Relaxed point defects in Hf3GeO8 (I-42m)

Each is one defect in a periodic cell, named by the atoms that it adds and removes. Nearby atoms may have rearranged, and its site needn't be the most stable one. Unless it was free, the lattice is the bulk crystal's, which may come from another functional.

O in place of one Hf atom (Ge5Hf14O41, charge -2), loosely relaxed in r2SCAN:
60
Lattice="7.4758 2.4919 -5.2211 -2.4919 7.4758 -5.2211 7.4758 2.4919 5.2211" pbc="T T T"
O 4.048 8.957 -8.757
Hf 4.992 7.456 -7.821
Hf 7.352 9.987 -7.831
O 6.51 8.372 -6.868
O 1.587 8.482 -6.933
O 3.925 8.912 -6.175
O 8.845 8.884 -6.075
O 6.133 6.002 -6.043
Hf 7.547 2.527 -5.166
Ge 4.977 4.924 -5.207
Hf 7.561 7.446 -5.196
Hf 2.509 7.498 -5.212
Ge 5.046 9.886 -5.175
Ge 9.982 9.97 -5.225
O 5.865 3.598 -4.426
O 3.822 5.976 -4.315
O 9.064 6.239 -4.335
O 5.997 8.634 -4.253
O 11.044 8.892 -4.274
O 8.929 11.065 -4.28
O -1.07 5.991 -4.216
O 8.636 3.474 -3.777
O 3.376 3.441 -3.58
O 1.503 6.556 -3.494
O 8.396 8.435 -3.465
O 3.517 8.45 -3.535
O 6.316 6.146 -3.384
Hf 4.994 2.526 -2.737
Hf 2.463 5.01 -2.653
O 6.909 5.05 -2.573
Hf 9.945 7.388 -2.589
Hf 4.98 7.505 -2.47
Hf 7.532 10.01 -2.544
O 5.88 4.279 -1.899
O 10.928 4.031 -1.722
O 10.942 8.953 -1.664
O 5.973 9.059 -1.658
O 1.026 3.999 -1.641
O 3.877 6.006 -1.641
O 8.92 6.226 -1.377
O 1.494 1.496 -1.017
O 3.711 3.549 -0.974
O 11.416 6.365 -1.012
O 8.719 3.365 -0.883
O 3.582 8.542 -0.95
O 6.109 6.605 -0.781
O 8.457 8.737 -0.838
Hf 9.893 4.984 -0.075
Ge 2.549 2.525 0.011
Hf 4.963 5.048 0.016
Ge 7.493 7.445 -0.038
O 6.411 3.576 0.813
O 3.722 1.506 0.886
O 8.455 6.373 1.038
O 8.947 3.907 1.612
O 4.03 4.013 1.67
O 5.929 5.885 1.77
Hf 4.99 2.497 2.596
Hf 7.527 4.985 2.615
O 6.559 3.454 3.486

O in place of one Hf atom (Ge5Hf14O41, charge -4), loosely relaxed in r2SCAN:
60
Lattice="7.4758 2.4919 -5.2211 -2.4919 7.4758 -5.2211 7.4758 2.4919 5.2211" pbc="T T T"
O 4.162 8.913 -8.825
Hf 4.966 7.389 -7.79
Hf 7.425 9.972 -7.783
O 1.559 8.501 -6.976
O 6.435 8.433 -6.879
O 6.007 6.012 -6.215
O 3.96 8.733 -6.137
O 8.831 8.914 -6.114
Ge 10 9.995 -5.327
Hf 2.507 7.483 -5.214
Ge 5.039 4.989 -5.103
Hf 7.387 7.465 -5.146
O 6.022 3.687 -4.371
O 3.713 5.915 -4.326
O -1.011 6.024 -4.269
O 11.01 8.939 -4.295
O 6.027 8.975 -4.287
O 9.001 11.103 -4.327
O 8.901 6.258 -4.238
O 8.851 3.562 -3.865
O 6.211 6.438 -3.788
O 3.467 3.446 -3.487
O 1.514 6.591 -3.476
O 11.478 6.562 -3.472
O 3.536 8.406 -3.532
O 8.361 8.493 -3.49
Hf 5.115 2.418 -2.799
Hf 2.468 4.969 -2.563
Hf 9.829 7.4 -2.589
Hf 5.074 7.48 -2.583
Hf 7.469 10.065 -2.632
O 6.888 3.605 -1.799
O 11.038 4.046 -1.79
O 0.852 4.077 -1.668
O 3.9 6.084 -1.665
O 10.882 8.935 -1.707
O 6.019 9.046 -1.667
O 5.476 3.954 -1.588
O 8.951 6.132 -1.412
O 1.454 1.535 -1.04
O 3.611 8.626 -0.956
O 11.506 6.343 -0.898
O 6.194 6.514 -0.877
O 8.507 8.663 -0.888
O 9.009 3.372 -0.812
O 3.276 3.824 -0.81
Ge 7.507 2.572 -0.192
Hf 10.016 5.046 -0.062
Ge 7.494 7.425 -0.063
Hf 0.125 0.048 0.012
Hf 4.854 5.049 0.051
Ge 2.397 2.509 0.162
O 3.855 1.644 0.776
O 6.407 3.59 0.842
O 8.538 6.438 1.02
O 9.015 4.077 1.63
O 5.949 5.937 1.67
Hf 5.069 2.513 2.551
Hf 7.51 5.024 2.587
O 6.612 3.467 3.473

O in place of one Hf atom (Ge5Hf14O41, charge -6), loosely relaxed in r2SCAN:
60
Lattice="7.4758 2.4919 -5.2211 -2.4919 7.4758 -5.2211 7.4758 2.4919 5.2211" pbc="T T T"
O 5.087 9.799 -8.102
Hf 4.977 7.651 -7.863
Hf 7.228 10.035 -7.721
O 1.594 8.589 -7.047
O 6.551 8.344 -6.793
O 6.056 5.973 -6.17
O 4.018 8.747 -6.107
O 8.893 8.912 -6.121
Hf 2.496 7.521 -5.232
Hf 7.673 2.606 -5.059
Ge 5.015 4.998 -5.097
Hf 7.456 7.491 -5.123
Ge 9.965 10.026 -5.137
O 8.573 10.96 -4.46
O 3.637 5.919 -4.397
O 10.896 8.652 -4.422
O 6.051 3.781 -4.272
O -1.087 5.968 -4.309
O 9.01 6.297 -4.292
O 6.103 9.107 -4.29
O 9.094 3.723 -4.016
O 6.203 6.525 -3.779
O 10.987 11.021 -3.831
O 3.604 8.395 -3.555
O 3.55 3.486 -3.479
O 11.563 6.512 -3.459
O 1.436 6.69 -3.437
O 8.365 8.49 -3.425
Hf 5.244 2.599 -2.651
Hf 9.971 7.461 -2.688
Hf 7.459 10.156 -2.665
Hf 2.421 5.048 -2.579
Hf 5.082 7.506 -2.508
O 10.85 4.158 -1.842
O 4.057 5.928 -1.779
O 10.911 9.005 -1.773
O 0.912 4.043 -1.641
O 5.98 9.087 -1.643
O 8.907 6.399 -1.358
O 6.017 3.774 -1.285
O 1.475 1.529 -1.077
O 3.477 8.532 -1.047
O 8.712 3.59 -0.873
O 3.418 3.738 -0.903
O 11.496 6.338 -0.873
O 6.226 6.526 -0.869
O 8.407 8.91 -0.821
Ge 7.57 7.464 -0.15
Ge 7.421 2.637 -0.093
Hf 4.955 4.973 0.009
Hf 9.956 5.106 -0.011
Ge 2.498 2.512 0.1
O 4.038 1.736 0.706
O 8.576 6.562 1.043
O 6.44 3.585 1.086
O 8.933 4.209 1.666
O 5.91 6.005 1.7
Hf 5.075 2.423 2.612
Hf 7.389 5.027 2.678
O 6.567 3.452 3.619

O in place of one Hf atom (Ge5Hf14O41, charge +1, atomic moments summing to 0.9 μB), loosely relaxed in r2SCAN:
60
Lattice="7.4758 2.4919 -5.2211 -2.4919 7.4758 -5.2211 7.4758 2.4919 5.2211" pbc="T T T"
Hf 7.298 9.917 -7.947
Hf 5.165 7.258 -7.763
O 4.091 9.087 -7.621
O 3.511 6.441 -6.855
O 1.563 8.379 -6.925
O 6.479 8.476 -6.764
O 3.983 8.914 -6.153
O 6.05 6.008 -6.123
O 8.922 8.868 -6.123
Hf 7.468 7.43 -5.253
Ge 4.962 4.929 -5.165
Hf 2.474 7.395 -5.248
Ge 9.705 9.746 -4.803
O 9.015 6.326 -4.418
O 9.148 11.354 -4.36
O 3.887 6.03 -4.254
O 11.262 9.132 -4.258
O 6.074 8.781 -4.231
O 5.875 3.909 -4.039
O -1.102 5.881 -4.043
O 8.734 3.816 -3.762
O 3.212 3.524 -3.582
O 6.596 6.447 -3.571
O 1.457 6.543 -3.574
O 11.451 6.535 -3.574
O 3.528 8.394 -3.613
O 8.657 8.743 -3.6
Hf 5.083 7.402 -2.665
Hf 4.698 2.651 -2.558
Hf 7.394 4.835 -2.625
Hf 2.47 5.13 -2.566
Hf 9.961 7.432 -2.566
Hf 7.387 9.972 -2.421
O 10.907 3.928 -1.774
O 0.885 4.113 -1.804
O 8.974 5.926 -1.77
O 5.896 3.965 -1.574
O 3.977 6.052 -1.627
O 6.179 8.683 -1.603
O 1.516 1.583 -1.296
O 8.495 3.534 -1.127
O 3.508 3.549 -0.977
O 6.371 6.272 -0.958
O 11.401 6.359 -0.963
O 3.561 8.857 -1.038
O 8.586 8.476 -0.902
Hf 9.962 5.014 -0.14
Ge 7.308 7.502 -0.065
Ge 2.354 2.43 0.045
Hf 4.973 4.961 -0.02
Ge 7.646 2.553 0.098
O 3.721 1.503 0.789
O 8.388 6.238 0.778
O 6.397 3.488 0.943
O 8.997 3.761 1.383
O 5.983 5.76 1.696
Hf 4.835 2.373 2.384
Hf 7.712 5.024 2.402
O 6.503 3.363 3.438
O 6.728 2.492 4.502

O in place of one Hf atom (Ge5Hf14O41, charge -1, atomic moments summing to 0.9 μB), loosely relaxed in r2SCAN:
60
Lattice="7.4758 2.4919 -5.2211 -2.4919 7.4758 -5.2211 7.4758 2.4919 5.2211" pbc="T T T"
O 4.01 8.947 -8.773
Hf 7.341 10.016 -7.852
Hf 4.959 7.48 -7.801
O 3.478 6.454 -6.859
O 6.516 8.376 -6.89
O 1.563 8.456 -6.929
O 3.917 8.913 -6.175
O 8.873 8.905 -6.108
O 6.178 6.003 -5.977
Hf 7.51 2.557 -5.157
Ge 4.95 4.931 -5.247
Hf 2.497 7.49 -5.22
Hf 7.596 7.492 -5.247
Ge 5.044 9.869 -5.16
Ge 9.983 9.983 -5.217
O 5.829 3.631 -4.406
O 9.082 6.259 -4.372
O 3.904 6.031 -4.273
O 11.043 8.9 -4.268
O 8.937 11.081 -4.274
O -1.078 6.068 -4.223
O 5.985 8.6 -4.241
O 8.509 3.488 -3.699
O 3.362 3.457 -3.586
O 1.5 6.546 -3.539
O 8.396 8.444 -3.497
O 3.487 8.472 -3.543
O 6.433 6.058 -3.259
Hf 4.946 2.501 -2.753
Hf 2.465 5.032 -2.678
O 6.977 5.03 -2.56
Hf 9.916 7.379 -2.583
Hf 7.506 9.988 -2.553
Hf 4.922 7.525 -2.459
O 6.037 4.271 -1.89
O 1.057 4.001 -1.667
O 10.945 4.021 -1.711
O 3.908 5.969 -1.64
O 5.962 9.056 -1.649
O 8.936 6.087 -1.489
O 1.481 1.493 -0.994
O 3.798 3.518 -0.982
O 11.368 6.385 -1.013
O 3.597 8.519 -0.971
O 8.73 3.335 -0.868
O 8.49 8.65 -0.882
O 6.122 6.61 -0.772
Hf 9.876 4.971 -0.088
Ge 2.572 2.553 -0.03
Ge 7.453 7.489 0.011
Hf 4.959 5.072 0.056
O 6.421 3.59 0.814
O 3.64 1.464 0.896
O 8.454 6.375 0.991
O 8.947 3.91 1.626
O 4.022 4.01 1.662
O 5.93 5.922 1.79
Hf 4.972 2.507 2.599
Hf 7.524 4.988 2.617
O 6.52 3.479 3.503

O in place of one Hf atom (Ge5Hf14O41, charge -3, atomic moments summing to 0.9 μB), loosely relaxed in r2SCAN:
60
Lattice="7.4758 2.4919 -5.2211 -2.4919 7.4758 -5.2211 7.4758 2.4919 5.2211" pbc="T T T"
O 4.09 8.924 -8.822
Hf 4.987 7.436 -7.804
Hf 7.408 9.969 -7.79
O 1.57 8.495 -6.952
O 6.476 8.406 -6.855
O 6.05 6.005 -6.191
O 3.983 8.842 -6.147
O 8.846 8.919 -6.101
Ge 9.989 10.002 -5.287
Ge 4.996 4.969 -5.188
Hf 2.524 7.485 -5.206
Ge 5.069 9.965 -5.24
Hf 7.461 7.435 -5.113
O 5.944 3.667 -4.44
O 3.797 5.967 -4.307
O 9.022 6.271 -4.261
O 11.027 8.935 -4.292
O 8.971 11.11 -4.304
O -1.046 6.032 -4.237
O 6.106 8.939 -4.208
O 8.769 3.55 -3.831
O 6.34 6.472 -3.715
O 3.582 8.434 -3.559
O 3.405 3.465 -3.545
O 11.514 6.538 -3.482
O 1.527 6.576 -3.475
O 8.434 8.497 -3.461
Hf 5.008 2.437 -2.825
Hf 2.455 4.989 -2.582
Hf 5.099 7.437 -2.572
Hf 7.477 10.034 -2.595
Hf 9.89 7.383 -2.549
O 6.719 3.643 -1.988
O 5.552 4.259 -1.863
O 10.977 4.048 -1.755
O 3.901 6.044 -1.657
O 10.92 8.976 -1.681
O 0.94 4.038 -1.621
O 6.015 9.024 -1.638
O 8.903 6.126 -1.424
O 1.461 1.498 -1.024
O 3.57 8.617 -0.967
O 3.473 3.664 -0.855
O 11.404 6.387 -0.948
O 8.517 8.671 -0.852
O 8.872 3.37 -0.847
O 6.181 6.537 -0.845
Hf 9.937 5.034 -0.074
Hf 0.087 0.04 0.01
Ge 7.476 7.452 -0.038
Ge 2.439 2.476 0.138
Hf 4.861 5.076 0.066
O 6.387 3.606 0.748
O 3.815 1.561 0.842
O 8.496 6.431 1.031
O 8.976 4.028 1.629
O 5.947 5.939 1.696
Hf 5.041 2.466 2.568
Hf 7.509 5.041 2.609
O 6.587 3.46 3.436

O in place of one Hf atom (Ge5Hf14O41, charge -5, atomic moments summing to 0.9 μB), loosely relaxed in r2SCAN:
60
Lattice="7.4758 2.4919 -5.2211 -2.4919 7.4758 -5.2211 7.4758 2.4919 5.2211" pbc="T T T"
O 4.941 9.854 -8.191
Hf 5.001 7.546 -7.795
Hf 7.321 9.995 -7.745
O 1.59 8.585 -7.011
O 6.545 8.374 -6.808
O 6.017 6.015 -6.2
O 4.035 8.748 -6.091
O 8.887 8.922 -6.145
Hf 2.504 7.525 -5.228
Ge 9.964 10.016 -5.19
Ge 4.995 4.996 -5.14
Hf 7.452 7.489 -5.121
O 3.652 5.922 -4.393
O 10.913 8.722 -4.396
O 8.662 10.982 -4.427
O 6.002 3.77 -4.313
O -1.096 5.998 -4.279
O 9.018 6.297 -4.297
O 6.115 9.082 -4.275
O 9.053 3.7 -3.969
O 6.231 6.516 -3.783
O 11.063 11.048 -3.674
O 3.505 3.489 -3.508
O 11.554 6.526 -3.486
O 1.461 6.666 -3.459
O 3.589 8.397 -3.515
O 8.376 8.484 -3.433
Hf 9.957 7.44 -2.673
Hf 7.487 10.135 -2.654
Hf 5.16 2.637 -2.624
Hf 2.436 5.028 -2.587
Hf 5.106 7.498 -2.528
O 10.887 4.117 -1.823
O 4.036 5.955 -1.767
O 10.904 8.979 -1.745
O 5.986 9.098 -1.655
O 0.908 4.05 -1.637
O 8.901 6.37 -1.357
O 5.999 3.803 -1.3
O 1.475 1.536 -1.061
O 3.522 8.592 -0.968
O 8.71 3.541 -0.917
O 3.426 3.721 -0.925
O 11.476 6.338 -0.918
O 6.209 6.553 -0.865
O 8.408 8.891 -0.822
Ge 7.444 2.613 -0.066
Ge 7.546 7.475 -0.122
Hf 4.958 4.984 -0.006
Hf 9.943 5.086 -0.037
Hf 0.184 0.146 0.083
Ge 2.5 2.512 0.112
O 4.01 1.719 0.736
O 8.544 6.534 1.048
O 6.449 3.582 1.076
O 8.957 4.172 1.647
O 5.915 5.988 1.691
Hf 5.072 2.459 2.61
Hf 7.43 5.038 2.641
O 6.572 3.489 3.599

O in place of one Ge atom (Ge4Hf15O41, charge +2), loosely relaxed in r2SCAN:
60
Lattice="7.4758 2.4919 -5.2211 -2.4919 7.4758 -5.2211 7.4758 2.4919 5.2211" pbc="T T T"
O 4.032 8.987 -8.649
Hf 5.076 7.383 -7.912
Hf 7.39 9.989 -7.796
O 3.503 6.576 -6.887
O 6.464 8.466 -6.874
O 1.577 8.493 -6.829
O 6.077 6.048 -6.219
O 8.888 8.887 -6.138
O 3.94 9.04 -5.924
Ge 4.971 5.012 -5.263
Hf 7.503 7.475 -5.263
O 4.724 9.863 -5.195
Ge 9.945 9.974 -5.187
Hf 2.424 7.427 -5.135
O 6.021 3.897 -4.324
O -1.145 5.968 -4.281
O 3.855 6.032 -4.297
O 8.92 6.081 -4.275
O 11.068 8.89 -4.285
O 5.968 8.602 -4.215
O 8.919 11.08 -4.227
O 3.439 3.487 -3.557
O 8.436 3.472 -3.626
O 6.471 6.5 -3.602
O 1.415 6.475 -3.547
O 3.378 8.384 -3.47
O 8.468 8.483 -3.546
Hf 4.959 2.532 -2.646
Hf 2.474 5.017 -2.626
Hf 7.516 4.978 -2.594
Hf 4.981 7.527 -2.58
Hf 10.035 7.514 -2.634
Hf 7.538 9.987 -2.558
O 0.998 4.006 -1.668
O 5.962 4.024 -1.687
O 3.968 5.996 -1.668
O 8.977 6.068 -1.664
O 10.958 3.958 -1.588
O 5.984 9.012 -1.648
O 8.635 3.775 -1.135
O 1.429 1.442 -0.976
O 3.574 3.576 -0.956
O 6.379 6.412 -0.992
O 11.374 6.413 -0.983
O 3.571 8.564 -0.88
O 8.538 8.586 -0.914
Hf 4.933 5.012 -0.112
Ge 2.506 2.499 0.004
Hf 9.96 5.007 0.013
Ge 7.468 7.455 -0.023
Hf 4.968 9.958 -0.01
O 6.474 3.204 0.79
O 8.537 6.382 0.939
O 3.541 1.422 0.99
O 8.976 3.923 1.606
O 4.076 3.992 1.621
O 6.015 5.788 1.579
Hf 7.561 4.963 2.63
Hf 4.922 2.459 2.655
O 6.503 3.445 3.459

O in place of one Ge atom (Ge4Hf15O41, charge -2), loosely relaxed in r2SCAN:
60
Lattice="7.4758 2.4919 -5.2211 -2.4919 7.4758 -5.2211 7.4758 2.4919 5.2211" pbc="T T T"
O 4.057 8.968 -8.659
Hf 5.107 7.4 -7.904
Hf 7.408 10.029 -7.671
O 3.53 6.624 -6.88
O 1.432 8.442 -6.924
O 6.455 8.442 -6.825
O 6.09 6.025 -6.177
O 8.882 8.907 -6.112
O 3.473 9.144 -6.009
Ge 5.01 4.985 -5.185
Hf 2.423 7.491 -5.171
Ge 10.001 9.98 -5.221
Hf 7.451 7.483 -5.119
O 5.996 3.734 -4.385
O -1.127 5.957 -4.262
O 3.844 6.032 -4.32
O 11.146 8.927 -4.312
O 8.943 11.09 -4.296
O 8.889 6.036 -4.242
O 6.244 8.675 -4.06
O 8.472 3.435 -3.608
O 6.443 6.265 -3.595
O 3.46 3.501 -3.538
O 1.431 6.515 -3.509
O 3.452 8.363 -3.493
O 8.632 8.488 -3.547
Hf 5.095 7.526 -2.671
Hf 7.431 9.906 -2.705
Hf 4.971 2.48 -2.621
Hf 2.504 5.034 -2.629
Hf 10.085 7.54 -2.562
Hf 7.609 4.917 -2.517
O 5.924 4.084 -1.785
O 1.019 4.029 -1.66
O 11.106 4 -1.657
O 3.999 6.017 -1.703
O 8.999 6.132 -1.639
O 6.027 8.977 -1.582
O 8.748 3.755 -1.115
O 6.429 6.404 -0.964
O 11.397 6.454 -0.97
O 1.365 1.468 -0.942
O 3.55 3.607 -0.943
O 3.639 8.563 -0.892
O 8.569 8.583 -0.895
O 6.889 2.47 -0.052
Hf 4.978 4.992 -0.099
Hf 9.984 4.97 -0.067
Ge 2.485 2.513 -0.01
Ge 7.502 7.467 -0.002
Hf 4.983 9.934 0.006
O 6.113 3.368 0.755
O 3.551 1.446 0.947
O 8.57 6.396 0.949
O 8.988 3.985 1.616
O 6.043 5.839 1.624
O 4.016 4.04 1.659
Hf 5.042 2.495 2.543
Hf 7.601 5.001 2.64
O 6.565 3.443 3.436

O in place of one Ge atom (Ge4Hf15O41, charge -4), loosely relaxed in r2SCAN:
60
Lattice="7.4758 2.4919 -5.2211 -2.4919 7.4758 -5.2211 7.4758 2.4919 5.2211" pbc="T T T"
O 4.035 9.036 -8.577
Hf 7.461 10.077 -7.771
Hf 5.031 7.514 -7.735
O 1.408 8.402 -7.021
O 6.633 8.439 -6.901
O 8.933 8.909 -6.151
O 6.025 6.095 -6.108
O 4.332 8.409 -5.84
O 3.229 9.373 -5.839
Hf 2.499 7.528 -5.252
Hf 7.462 2.489 -5.182
Ge 4.971 4.978 -5.18
Hf 7.437 7.51 -5.157
Ge 10.031 9.953 -5.209
O 8.988 11.137 -4.366
O 5.976 3.789 -4.302
O 3.866 6.044 -4.279
O -1.103 6.108 -4.259
O 8.892 6.079 -4.308
O 11.149 8.912 -4.28
O 6.24 8.7 -4.069
O 3.447 3.524 -3.55
O 8.447 3.505 -3.608
O 1.461 6.49 -3.562
O 8.626 8.522 -3.613
O 6.495 6.315 -3.527
O 3.43 8.386 -3.434
Hf 7.38 9.87 -2.703
Hf 4.905 2.517 -2.581
Hf 2.482 5.035 -2.613
Hf 5.058 7.492 -2.643
Hf 10.005 7.484 -2.627
Hf 7.551 4.901 -2.485
O 1.016 3.971 -1.707
O 5.928 4.104 -1.698
O 11.127 4.058 -1.742
O 4 5.989 -1.688
O 8.988 6.069 -1.671
O 10.915 8.969 -1.713
O 5.953 8.999 -1.598
O 8.758 3.683 -1.097
O 1.35 1.432 -0.964
O 11.381 6.45 -0.974
O 3.599 3.546 -0.95
O 6.401 6.448 -0.898
O 8.509 8.574 -0.95
O 3.696 8.528 -0.839
Hf 9.984 4.94 -0.097
Ge 2.459 2.501 -0.05
Hf 5.096 4.964 0.059
Ge 7.48 7.52 0.056
O 3.472 1.37 0.897
O 8.561 6.38 0.899
O 6.35 3.772 1.119
O 3.935 3.98 1.604
O 9.06 4.008 1.63
O 6.038 6.093 1.711
Hf 5.137 2.591 2.477
Hf 7.507 4.922 2.522
O 6.505 3.497 3.619

O in place of one Ge atom (Ge4Hf15O41, charge -6), loosely relaxed in r2SCAN:
60
Lattice="7.4758 2.4919 -5.2211 -2.4919 7.4758 -5.2211 7.4758 2.4919 5.2211" pbc="T T T"
O 4.041 8.94 -8.934
Hf 7.472 10.115 -7.9
Hf 5.038 7.63 -7.695
O 1.299 8.359 -7.091
O 6.609 8.555 -6.909
O 3.685 8.785 -6.413
O 8.939 8.856 -6.164
O 5.907 6.411 -5.969
Hf 2.496 7.479 -5.395
Ge 5.017 4.97 -5.32
Ge 10.048 9.954 -5.32
Hf 7.462 7.528 -5.192
O 9.028 11.155 -4.494
O 8.909 6.138 -4.377
O 11.04 8.824 -4.377
O 6.002 3.835 -4.269
O -1.012 6.137 -4.266
O 3.919 6.054 -4.32
O 6.161 8.705 -4.208
O 8.43 3.536 -3.722
O 3.381 8.422 -3.741
O 3.461 3.448 -3.51
O 11.436 6.427 -3.544
O 1.528 6.52 -3.511
O 8.508 8.532 -3.545
O 6.534 6.374 -3.433
Hf 4.976 7.592 -2.83
Hf 7.151 9.861 -2.757
Hf 4.984 2.338 -2.677
Hf 2.493 4.983 -2.655
Hf 9.966 7.475 -2.625
Hf 7.421 4.827 -2.468
O 4.987 9.966 -2.391
O 11.158 4.099 -1.872
O 0.948 3.927 -1.757
O 4.038 6.038 -1.756
O 8.93 6.013 -1.773
O 11.007 8.935 -1.772
O 5.851 3.898 -1.689
O 13.581 6.511 -1.432
O 6.358 8.438 -1.431
O 8.775 3.667 -1.195
O 1.333 1.418 -1.055
O 3.65 8.551 -1.056
O 3.523 3.601 -0.943
O 11.147 6.536 -0.866
O 8.787 8.412 -0.866
O 6.554 6.043 -0.746
Hf 9.966 4.975 -0.176
Ge 2.414 2.503 -0.096
Ge 7.439 7.487 -0.099
Hf 5 4.932 0.027
O 3.442 1.308 0.729
O 8.541 6.403 0.9
O 6.302 3.749 1.011
O 9.083 4.035 1.479
O 5.934 6.086 1.787
Hf 7.488 4.869 2.384
Hf 5.311 2.594 2.462
Hf 7.472 2.493 5.073

O in place of one Ge atom (Ge4Hf15O41, charge +1, atomic moments summing to 0.8 μB), loosely relaxed in r2SCAN:
60
Lattice="7.4758 2.4919 -5.2211 -2.4919 7.4758 -5.2211 7.4758 2.4919 5.2211" pbc="T T T"
O 4.036 8.976 -8.661
Hf 5.078 7.38 -7.908
Hf 7.404 9.942 -7.795
O 3.515 6.581 -6.872
O 1.55 8.467 -6.853
O 6.445 8.455 -6.844
O 6.091 6.03 -6.207
O 8.88 8.884 -6.137
O 3.85 9.125 -5.95
Ge 4.984 5.001 -5.244
Hf 7.506 7.453 -5.243
Ge 9.949 9.962 -5.186
Hf 12.446 12.441 -5.22
Hf 2.437 7.439 -5.148
O 6.049 3.871 -4.349
O -1.113 5.977 -4.261
O 3.876 6.041 -4.292
O 8.896 6.06 -4.294
O 11.079 8.887 -4.286
O 8.917 11.084 -4.246
O 6.161 8.729 -4.125
O 3.468 3.502 -3.572
O 8.463 3.465 -3.6
O 6.475 6.482 -3.589
O 1.447 6.477 -3.542
O 3.422 8.397 -3.489
O 8.514 8.476 -3.539
Hf 4.958 2.507 -2.646
Hf 2.49 5.002 -2.621
Hf 7.486 4.983 -2.637
Hf 4.997 7.506 -2.597
Hf 10.033 7.497 -2.6
Hf 7.495 9.968 -2.594
O 0.999 4 -1.679
O 5.918 4.054 -1.75
O 3.965 6 -1.665
O 8.987 6.004 -1.682
O 10.911 3.968 -1.622
O 5.996 8.977 -1.616
O 8.596 3.737 -1.084
O 1.411 1.425 -0.961
O 3.555 3.57 -0.963
O 6.379 6.397 -0.974
O 11.374 6.414 -0.965
O 3.552 8.569 -0.884
O 8.562 8.559 -0.908
Hf 4.938 4.994 -0.097
Ge 2.5 2.484 0
O 7.114 2.489 0.003
Hf 9.969 5.01 0.029
Ge 7.471 7.446 -0.023
O 6.363 3.359 0.746
O 8.551 6.382 0.934
O 3.565 1.414 0.961
O 4.043 3.988 1.644
O 8.985 3.953 1.625
O 6.013 5.82 1.598
Hf 4.923 2.44 2.639
Hf 7.549 4.959 2.622
O 6.509 3.425 3.443

O in place of one Ge atom (Ge4Hf15O41, charge -1, atomic moments summing to 0.9 μB), loosely relaxed in r2SCAN:
60
Lattice="7.4758 2.4919 -5.2211 -2.4919 7.4758 -5.2211 7.4758 2.4919 5.2211" pbc="T T T"
O 4.045 8.97 -8.66
Hf 5.096 7.391 -7.908
Hf 7.386 9.992 -7.698
O 3.523 6.612 -6.881
O 1.493 8.459 -6.903
O 6.444 8.436 -6.824
O 6.088 6.021 -6.185
O 8.871 8.906 -6.115
O 3.656 9.138 -5.991
Ge 4.996 4.983 -5.208
Hf 2.423 7.471 -5.161
Ge 9.979 9.979 -5.21
Hf 7.451 7.488 -5.127
O 5.998 3.759 -4.38
O -1.125 5.968 -4.251
O 3.853 6.036 -4.317
O 8.914 6.053 -4.25
O 11.122 8.915 -4.309
O 8.92 11.085 -4.283
O 6.211 8.708 -4.077
O 3.452 3.504 -3.557
O 8.479 3.451 -3.615
O 6.459 6.301 -3.595
O 1.432 6.517 -3.513
O 3.448 8.373 -3.493
O 8.599 8.48 -3.53
Hf 5.097 7.525 -2.669
Hf 7.447 9.923 -2.67
Hf 4.956 2.505 -2.649
Hf 2.494 5.032 -2.627
Hf 10.081 7.516 -2.582
Hf 7.589 4.935 -2.547
O 5.922 4.076 -1.776
O 1.015 4.029 -1.653
O 11.024 3.994 -1.651
O 3.991 6.021 -1.696
O 8.999 6.1 -1.65
O 6.018 8.975 -1.579
O 8.669 3.729 -1.092
O 3.565 3.596 -0.956
O 6.417 6.409 -0.968
O 11.386 6.439 -0.978
O 1.39 1.452 -0.949
O 3.592 8.581 -0.891
O 8.562 8.588 -0.892
Hf 4.964 5.009 -0.114
Ge 2.495 2.51 -0.012
O 7.009 2.474 -0.023
Hf 9.952 4.976 -0.039
Ge 7.489 7.471 -0.005
Hf 4.975 9.94 0.004
O 6.249 3.37 0.741
O 3.585 1.459 0.939
O 8.559 6.4 0.948
O 4.057 4.023 1.644
O 8.988 3.989 1.631
O 6.034 5.831 1.61
Hf 4.998 2.461 2.586
Hf 7.587 5.002 2.646
O 6.55 3.437 3.431

O in place of one Ge atom (Ge4Hf15O41, charge -3, atomic moments summing to 0.9 μB), loosely relaxed in r2SCAN:
60
Lattice="7.4758 2.4919 -5.2211 -2.4919 7.4758 -5.2211 7.4758 2.4919 5.2211" pbc="T T T"
O 4.046 9.037 -8.569
Hf 5.092 7.499 -7.787
Hf 7.455 10.105 -7.745
O 1.475 8.447 -6.971
O 3.465 6.574 -6.893
O 6.626 8.463 -6.897
O 6.019 6.125 -6.119
O 8.941 8.894 -6.12
O 4.351 8.452 -5.806
O 3.333 9.332 -5.843
Hf 7.479 2.498 -5.196
Ge 4.982 5.004 -5.187
Ge 10.04 9.968 -5.212
Hf 2.436 7.471 -5.149
Hf 7.447 7.504 -5.146
O 5.977 3.792 -4.327
O 3.844 6.042 -4.277
O -1.121 6.07 -4.267
O 8.874 6.057 -4.316
O 11.133 8.922 -4.255
O 8.976 11.114 -4.338
O 6.218 8.714 -4.108
O 3.444 3.531 -3.573
O 8.459 3.502 -3.614
O 8.593 8.498 -3.554
O 6.475 6.322 -3.535
O 1.453 6.499 -3.525
O 3.433 8.402 -3.438
Hf 7.422 9.916 -2.69
Hf 4.914 2.559 -2.634
Hf 2.485 5.03 -2.592
Hf 5.065 7.502 -2.639
Hf 10.047 7.536 -2.596
Hf 7.57 4.932 -2.512
O 1.011 3.96 -1.713
O 5.949 4.085 -1.709
O 11.141 4.057 -1.709
O 4.002 5.997 -1.682
O 8.998 6.102 -1.677
O 5.993 8.995 -1.613
O 8.754 3.712 -1.11
O 1.403 1.409 -0.985
O 3.603 3.55 -0.96
O 11.393 6.49 -0.995
O 6.406 6.435 -0.92
O 8.535 8.598 -0.896
O 3.716 8.539 -0.832
Hf 9.992 4.962 -0.114
Ge 2.465 2.505 -0.049
Hf 5.07 4.962 0.038
Ge 7.473 7.505 0.037
O 3.5 1.394 0.911
O 8.554 6.382 0.902
O 6.315 3.725 1.066
O 3.924 4.001 1.606
O 9.06 4.003 1.598
O 6.036 6.05 1.684
Hf 5.12 2.613 2.485
Hf 7.53 4.924 2.506
O 6.53 3.505 3.589
